Relaxed point defects in RuNi2V5 (Pmm2)

Each is one defect in a periodic cell, named by the atoms that it adds and removes. Nearby atoms may have rearranged, and its site needn't be the most stable one. Unless it was free, the lattice is the bulk crystal's, which may come from another functional.

One V vacancy (Ni16Ru8V39, net moment 1.3 μB), relaxed in r2SCAN:
63
Lattice="0 0 9.5036 -9.1883 0 -4.7518 0 -9.2174 4.7518" pbc="T T T"
Ni -9.172 -2.278 -3.532
Ni -6.89 -2.304 -2.344
Ru -9.137 -4.65 -0.052
Ru -4.587 -0.017 -0.066
V -6.896 -3.555 0.023
V -6.89 -1.173 0.034
V -2.24 -1.146 0.038
V -6.886 -6.247 0.067
Ni -4.533 -6.903 1.238
Ni -9.182 -2.323 1.206
Ni -4.6 -2.325 1.21
V -7.998 -9.178 2.325
V -5.785 -9.173 2.323
V -8.006 -4.616 2.32
V -5.774 -4.619 2.319
V -3.43 -4.59 2.34
V -1.167 -4.601 2.345
V -3.427 -0.014 2.323
Ni -6.891 -2.303 2.381
Ni -2.292 -2.296 2.38
Ni -6.894 -6.918 2.48
V -4.549 -6.895 3.547
V -4.59 -2.288 3.55
V -0.017 -2.302 3.542
Ru -9.175 -4.594 4.703
Ru -4.607 -4.59 4.702
V -6.892 -1.065 4.741
Ru -0.009 -0.012 4.686
V -6.89 -8.087 4.767
V -2.274 -8.047 4.792
V -2.282 -5.762 4.792
V -6.892 -5.748 4.767
V -6.89 -3.413 4.804
V -2.295 -3.434 4.792
V -2.354 -1.148 4.79
Ni -4.588 -6.916 5.951
Ni -0.058 -6.905 5.995
Ni -4.609 -2.279 5.981
V -8.01 -9.191 7.079
V -5.774 -9.185 7.079
V -1.159 -9.212 7.103
Ni -6.896 -6.925 7.054
Ni -2.318 -6.909 7.138
V -8.002 -4.635 7.112
V -5.779 -4.64 7.108
V -3.427 -4.606 7.096
V -1.167 -4.589 7.093
Ni -2.303 -2.297 7.134
V -1.171 -0.016 7.079
V -4.577 -6.931 8.271
V -0.045 -6.897 8.299
V -4.579 -2.308 8.3
V -0.002 -2.291 8.297
Ru -4.701 -9.156 9.432
Ru -9.084 -9.149 9.429
Ru -4.643 -4.644 9.448
V -2.322 -8.049 9.542
V -2.313 -5.763 9.544
V -2.296 -3.434 9.544
Ni -0.007 -6.916 10.706
V -3.437 -9.209 11.855
Ni -2.271 -6.909 11.89
V -0.018 -6.928 13.021

One Ni vacancy (Ni15Ru8V40, net moment 4.9 μB), relaxed in r2SCAN:
63
Lattice="0 0 9.5036 -9.1883 0 -4.7518 0 -9.2174 4.7518" pbc="T T T"
Ni -6.872 -2.318 -2.351
V -8.013 -0.065 -2.393
V -6.905 -5.774 0.034
V -6.878 -3.449 0.04
V -6.884 -1.157 0.045
V -2.31 -1.159 0.04
Ni -4.555 -6.913 1.21
Ni 0 -2.35 1.233
Ni -4.594 -2.304 1.211
V -5.759 -9.213 2.339
V -5.759 -4.613 2.339
V -3.421 -4.629 2.338
Ni -6.807 -6.913 2.378
V -1.162 -4.607 2.353
V -8.013 -4.543 2.359
Ni -6.872 -2.29 2.4
Ni -2.317 -2.318 2.4
V -1.176 -0.065 2.359
V -8.026 -0.001 2.353
V -4.594 -2.304 3.539
V -4.568 -6.913 3.558
V 0 -2.361 3.586
Ru -4.602 -9.213 4.693
Ru 0 -9.215 4.75
V -6.949 -8.078 4.749
V -6.949 -5.747 4.749
Ru -4.602 -4.612 4.693
Ru 0 -4.61 4.75
V -2.284 -8.051 4.786
V -2.284 -5.774 4.786
V -6.884 -3.451 4.797
V -2.31 -3.449 4.792
V -6.878 -1.159 4.792
V -2.305 -1.157 4.797
Ni -4.634 -6.913 5.962
Ni -4.594 -2.304 5.963
Ni 0 -2.258 5.985
V 0 -6.913 6.249
V -5.768 -9.196 7.089
V -3.43 -9.213 7.091
Ni -6.903 -6.913 7.123
Ni -2.382 -6.913 7.13
V -8.026 -4.607 7.104
V -5.768 -4.629 7.089
V -3.43 -4.613 7.091
V -1.176 -4.543 7.111
V -1.162 -0.001 7.104
Ni -2.317 -2.29 7.152
V -4.62 -6.913 8.309
V -4.594 -2.304 8.291
V 0 -2.247 8.338
Ru -4.587 -9.213 9.445
Ru 0 -9.201 9.416
Ru -4.587 -4.612 9.445
Ru 0 -4.624 9.416
V -6.905 -8.051 9.537
V -2.24 -8.078 9.5
V -2.24 -5.747 9.5
V -2.305 -3.451 9.549
Ni 0 -6.913 10.623
V -3.421 -9.196 11.841
Ni -2.285 -6.913 11.875
V 0 -6.913 12.999

One Ru vacancy (Ni16Ru7V40, net moment 0.2 μB), relaxed in r2SCAN:
63
Lattice="0 0 9.5036 -9.1883 0 -4.7518 0 -9.2174 4.7518" pbc="T T T"
Ni -6.909 -2.305 -2.356
V -8.024 0 -2.399
V -5.784 0 -2.413
Ru -4.542 0 -0.055
V -6.91 -5.79 0.047
V -6.883 -3.45 0.038
V -6.871 -1.156 0.038
V -2.205 -1.143 0.031
Ni -4.616 -6.915 1.217
Ni -4.572 -2.302 1.217
Ni 0 -2.284 1.208
V -5.766 -4.611 2.347
V -3.422 -4.606 2.347
V -8.051 0 2.34
V -5.767 0 2.348
V -3.405 0 2.339
Ni -6.909 -6.913 2.395
Ni -2.305 -6.914 2.379
V -8.021 -4.578 2.357
V -1.168 -4.639 2.357
Ni -6.883 -2.303 2.379
Ni -2.279 -2.305 2.395
V -1.164 0 2.352
V -4.568 -6.924 3.55
V -4.621 -2.293 3.55
V 0 -2.312 3.54
Ru -4.594 -4.609 4.705
Ru 0 -4.612 4.708
Ru -4.647 0 4.696
Ru 0 0 4.683
V -6.871 -8.062 4.79
V -2.205 -8.074 4.782
V -6.883 -5.767 4.79
V -2.278 -5.79 4.798
V -6.91 -3.427 4.798
V -2.306 -3.45 4.79
V -2.317 -1.156 4.79
V -6.983 -1.143 4.782
Ni -4.572 -6.915 5.969
Ni 0 -6.933 5.96
Ni -4.616 -2.302 5.969
Ni 0 -2.321 5.963
Ni -6.883 -6.914 7.13
Ni -2.279 -6.913 7.147
V -8.021 -4.639 7.109
V -5.766 -4.606 7.099
V -3.422 -4.611 7.099
V -1.168 -4.578 7.109
Ni -2.305 -2.303 7.13
V -3.422 0 7.1
V -1.137 0 7.092
V -4.621 -6.924 8.302
V 0 -6.906 8.291
V -4.568 -2.293 8.302
V 0 -2.218 8.306
V -6.983 -8.074 9.534
V -2.317 -8.062 9.542
V -2.306 -5.767 9.541
Ru -4.594 -4.609 9.457
Ru 0 -4.606 9.459
V -2.278 -3.427 9.55
Ni 0 -6.896 10.715
V 0 -6.999 13.058
